Relaxed structures: Fm-3m Pd(111) on P21/c MoO2(010)

13 cells of Pd(111) on 3 of MoO2(010), with [13-4] along [201]; the film is strained by −1.7% and −3.8% in the plane and +2.9% along its normal. The learned potential PET-MAD placed the film on the substrate, for up to three pairs of terminations. DFT then relaxed up to 6 Å on each side of the interface, with the rest of the substrate held and the rest of the film rigid, and the same atoms of each slab alone.

The interface (Mo30O60Pd78), relaxed in r2SCAN+rVV10:
168
Lattice="-8.2324 4.8711 0 -8.3689 -4.8711 0 0 0 38.4" pbc="T T F"
O -16.44 0.01 6.665
O -10.906 0.01 6.665
O -5.373 0.01 6.665
O -9.224 -2.168 6.959
O -11.922 2.703 6.959
O -6.389 2.703 6.959
Mo -8.997 -3.776 8.012
Mo -11.696 1.095 8.012
Mo -6.162 1.095 8.012
Mo -10.336 -1.106 8.109
Mo -4.802 -1.106 8.109
Mo -7.501 3.765 8.109
O -10.668 -2.933 8.878
O -5.134 -2.933 8.878
O -12.076 -0.635 8.943
O -6.543 -0.635 8.943
O -7.832 1.938 8.878
O -9.241 4.236 8.943
O -7.916 -3.039 9.335
O -10.615 1.832 9.335
O -5.081 1.832 9.335
O -14.702 -0.439 9.406
O -9.169 -0.439 9.406
O -3.635 -0.439 9.406
Mo -6.308 -3.488 10.428
Mo -9.007 1.383 10.428
Mo -3.473 1.383 10.428
Mo -13.149 -1.392 10.489
Mo -7.615 -1.392 10.489
Mo -10.313 3.479 10.489
O -12.966 0.44 11.369
O -7.432 0.44 11.369
O -1.898 0.44 11.369
O -11.517 -1.836 11.483
O -5.983 -1.836 11.483
O -8.682 3.035 11.483
O -7.412 -4.286 11.789
O -10.111 0.585 11.789
O -4.577 0.585 11.789
O -8.861 -1.997 11.876
O -11.56 2.874 11.876
O -6.026 2.874 11.876
Mo -9.038 -3.832 12.83
Mo -11.737 1.039 12.83
Mo -6.203 1.039 12.83
Mo -10.399 -1.039 12.906
Mo -4.865 -1.039 12.906
Mo -7.563 3.832 12.906
O -10.608 -2.897 13.767
O -5.075 -2.893 13.795
O -7.775 1.971 13.768
O -12.076 -0.622 13.869
O -6.534 -0.621 13.884
O -9.243 4.246 13.861
O -7.957 -3.053 14.271
O -3.65 -0.458 14.348
O -10.643 1.811 14.263
O -5.11 1.82 14.261
O -14.732 -0.454 14.359
O -9.194 -0.459 14.351
Mo -3.436 1.407 15.241
Mo -6.305 -3.474 15.271
Mo -13.134 -1.397 15.332
Mo -7.616 -1.387 15.335
Mo -8.971 1.398 15.252
Mo -10.293 3.469 15.328
O -12.903 0.487 16.14
O -7.367 0.508 16.131
O -1.813 0.487 16.109
O -11.397 -1.789 16.2
O -8.533 3.098 16.168
O -5.917 -1.797 16.263
O -7.336 -4.217 16.81
O -8.815 -1.964 16.833
O -10.012 0.627 16.783
O -4.471 0.647 16.755
O -11.505 2.906 16.813
O -5.946 2.954 16.829
Mo -9.126 -3.831 17.643
Mo -11.768 1.016 17.605
Mo -6.198 1.074 17.638
Mo -10.406 -1.079 17.845
Mo -4.899 -1.023 17.756
Mo -7.635 3.839 17.811
O -10.769 -3.051 18.346
O -12.272 -0.757 18.348
O -9.543 4.061 18.262
O -6.769 -0.622 18.406
O -13.295 1.912 18.444
O -7.852 1.942 18.371
Pd -9.801 0.68 19.93
Pd -9.153 -1.885 20.114
Pd -14.324 -0.458 20.07
Pd -5.325 1.804 20.054
Pd -10.312 3.393 20.089
Pd -8.549 -4.492 20.192
Pd -4.63 -0.746 20.238
Pd -6.632 -2.712 20.333
Pd -11.779 -1.092 20.325
Pd -7.215 -0.122 20.347
Pd -2.761 1.177 20.276
Pd -12.296 1.546 20.263
Pd -7.833 2.511 20.319
Pd -10.801 1.854 22.422
Pd -10.222 -0.769 22.497
Pd -3.168 -0.392 22.511
Pd -8.29 1.069 22.537
Pd -6.326 2.966 22.531
Pd -8.872 3.717 22.537
Pd -9.608 -3.395 22.55
Pd -5.124 -2.261 22.604
Pd -7.686 -1.555 22.596
Pd -12.783 -0.004 22.58
Pd -5.723 0.357 22.59
Pd -15.305 0.697 22.56
Pd -3.806 2.233 22.566
Pd -3.644 -1.893 24.841
Pd -11.283 0.367 24.838
Pd -9.351 2.222 24.83
Pd -8.143 -3.023 24.876
Pd -10.684 -2.259 24.851
Pd -13.233 -1.52 24.863
Pd -6.199 -1.141 24.886
Pd -8.749 -0.396 24.855
Pd -1.713 -0.022 24.852
Pd -4.248 0.73 24.863
Pd -13.834 1.102 24.88
Pd -6.809 1.481 24.86
Pd -7.408 4.097 24.856
Pd -8.617 -4.529 27.168
Pd -6.676 -2.656 27.168
Pd -9.219 -1.906 27.168
Pd -11.763 -1.157 27.168
Pd -4.734 -0.782 27.168
Pd -14.306 -0.407 27.168
Pd -7.277 -0.033 27.168
Pd -9.821 0.717 27.168
Pd -2.792 1.091 27.168
Pd -12.364 1.466 27.168
Pd -5.336 1.841 27.168
Pd -7.879 2.59 27.168
Pd -10.423 3.34 27.168
Pd -9.663 -3.4 29.459
Pd -5.178 -2.276 29.459
Pd -7.722 -1.526 29.459
Pd -10.265 -0.777 29.459
Pd -3.236 -0.402 29.459
Pd -12.809 -0.027 29.459
Pd -5.78 0.347 29.459
Pd -15.352 0.722 29.459
Pd -8.323 1.097 29.459
Pd -10.867 1.846 29.459
Pd -3.838 2.221 29.459
Pd -6.381 2.97 29.459
Pd -8.925 3.72 29.459
Pd -8.167 -3.016 31.778
Pd -10.71 -2.266 31.778
Pd -3.681 -1.891 31.778
Pd -13.254 -1.517 31.778
Pd -6.225 -1.142 31.778
Pd -8.768 -0.393 31.778
Pd -1.74 -0.018 31.778
Pd -11.312 0.357 31.778
Pd -4.283 0.731 31.778
Pd -13.855 1.106 31.778
Pd -6.827 1.481 31.778
Pd -9.37 2.23 31.778
Pd -7.428 4.104 31.778

The strained slab of Fm-3m Pd(111) alone (Pd78), relaxed in r2SCAN+rVV10:
78
Lattice="-8.2324 4.8711 0 -8.3689 -4.8711 0 0 0 25.6" pbc="T T F"
Pd -8.584 -4.544 7.024
Pd -6.643 -2.671 7.024
Pd -9.186 -1.921 7.023
Pd -11.73 -1.171 7.024
Pd -4.701 -0.797 7.023
Pd -14.273 -0.422 7.023
Pd -7.244 -0.048 7.024
Pd -9.788 0.702 7.024
Pd -2.759 1.077 7.024
Pd -12.331 1.451 7.024
Pd -5.302 1.826 7.024
Pd -7.846 2.575 7.024
Pd -10.39 3.325 7.024
Pd -9.632 -3.386 9.337
Pd -5.146 -2.261 9.338
Pd -7.69 -1.512 9.338
Pd -10.233 -0.763 9.338
Pd -3.204 -0.389 9.337
Pd -12.777 -0.014 9.338
Pd -5.748 0.361 9.338
Pd -15.32 0.736 9.338
Pd -8.292 1.111 9.338
Pd -10.835 1.859 9.338
Pd -3.806 2.234 9.338
Pd -6.35 2.984 9.337
Pd -8.893 3.733 9.338
Pd -8.141 -2.996 11.641
Pd -10.684 -2.247 11.641
Pd -3.655 -1.872 11.641
Pd -13.227 -1.497 11.641
Pd -6.199 -1.122 11.641
Pd -8.742 -0.373 11.641
Pd -1.713 0.002 11.641
Pd -11.286 0.376 11.641
Pd -4.257 0.751 11.641
Pd -13.829 1.126 11.641
Pd -6.8 1.5 11.641
Pd -9.344 2.25 11.641
Pd -7.402 4.123 11.641
Pd -8.598 -4.481 13.944
Pd -6.657 -2.607 13.944
Pd -9.2 -1.858 13.944
Pd -11.744 -1.108 13.944
Pd -4.715 -0.734 13.944
Pd -14.287 -0.359 13.944
Pd -7.258 0.016 13.944
Pd -9.802 0.765 13.944
Pd -2.773 1.14 13.944
Pd -12.346 1.515 13.944
Pd -5.317 1.889 13.944
Pd -7.86 2.639 13.944
Pd -10.404 3.388 13.944
Pd -7.101 -4.1 16.235
Pd -9.644 -3.351 16.235
Pd -12.188 -2.602 16.235
Pd -5.159 -2.227 16.235
Pd -7.703 -1.478 16.235
Pd -10.246 -0.728 16.235
Pd -3.217 -0.353 16.235
Pd -12.79 0.021 16.235
Pd -5.761 0.396 16.235
Pd -8.304 1.145 16.235
Pd -10.848 1.895 16.235
Pd -6.362 3.019 16.235
Pd -8.906 3.768 16.235
Pd -8.148 -2.967 18.554
Pd -10.691 -2.218 18.554
Pd -3.662 -1.843 18.554
Pd -13.235 -1.468 18.554
Pd -6.206 -1.093 18.554
Pd -8.749 -0.344 18.554
Pd -1.721 0.031 18.554
Pd -11.293 0.405 18.554
Pd -4.264 0.78 18.554
Pd -13.837 1.155 18.554
Pd -6.808 1.529 18.554
Pd -9.351 2.279 18.554
Pd -7.409 4.152 18.554
